Relaxed crystal structures

InGaO3 (P63/mmc), relaxed in PBE:
{"group": "P6_3/mmc", "cell": {"a": 3.365, "c": 12.208}, "sites": [["In", "2a", 0, 0, 0], ["Ga", "2c", "1/3", "2/3", 0.25], ["O", "2b", 0, 0, 0.25], ["O", "4f", "1/3", "2/3", 0.0872]]}

ZnGa2O4 (Fd-3m), relaxed in PBE:
{"group": "Fd-3m", "origin": 2, "cell": {"a": 8.448}, "sites": [["Zn", "8a", 0.125, 0.125, 0.125], ["Ga", "16d", 0.5, 0.5, 0.5], ["O", "32e", 0.2616, 0.2616, 0.2616]]}

GaAl3O6 (R3), relaxed in PBE:
{"group": "R3", "cell": {"a": 4.871, "c": 13.244}, "sites": [["Ga", "3a", 0, 0, 0.356], ["Al", "3a", 0, 0, 0.1485], ["Al", "3a", 0, 0, 0.6439], ["Al", "3a", 0, 0, 0.8495], ["O", "9b", 0.3093, -0.0042, 0.2446], ["O", "9b", 0.6928, -0.0156, 0.7476]]}

BeGa2O4 (Fd-3m), relaxed in PBE:
{"group": "Fd-3m", "origin": 2, "cell": {"a": 8.043}, "sites": [["Be", "8a", 0.125, 0.125, 0.125], ["Ga", "16d", 0.5, 0.5, 0.5], ["O", "32e", 0.2509, 0.2509, 0.2509]]}

GaAl3O6 (P2), relaxed in PBE:
{"group": "P2", "cell": {"a": 8.444, "b": 4.871, "c": 5.232, "beta": 122.43}, "sites": [["Ga", "2e", 0.1081, 0, 0.3168], ["Al", "2e", 0.5991, 0.5017, 0.304], ["Al", "2e", 0.3991, 0.0017, 0.1926], ["Al", "2e", 0.8952, 0.5003, 0.1909], ["O", "1a", 0, 0.3192, 0], ["O", "1b", 0, 0.2063, 0.5], ["O", "1c", 0.5, 0.8062, 0], ["O", "1d", 0.5, 0.6966, 0.5], ["O", "2e", 0.1595, 0.8441, -0.0005], ["O", "2e", 0.6522, 0.3466, 0.0003], ["O", "2e", 0.3553, 0.1588, 0.5054], ["O", "2e", 0.8446, 0.6432, 0.4943]]}

GaAl3O6 (Pc), relaxed in PBE:
{"group": "Pn", "cell": {"a": 8.437, "b": 4.873, "c": 5.236, "beta": 122.53}, "sites": [["Ga", "2a", 0.107, -0.0006, 0.321], ["Al", "2a", 0.6023, 0.5004, 0.3082], ["Al", "2a", 0.8977, -0.0005, 0.6948], ["Al", "2a", 0.3988, 0.5007, 0.695], ["O", "2a", 0.9941, 0.3109, 0.9909], ["O", "2a", 0.1535, 0.8476, 0.9889], ["O", "2a", 0.8505, 0.8378, 0.9949], ["O", "2a", 0.4927, 0.7997, 0.9994], ["O", "2a", 0.6531, 0.3618, 1.001], ["O", "2a", 0.3457, 0.3421, 0.9948]]}
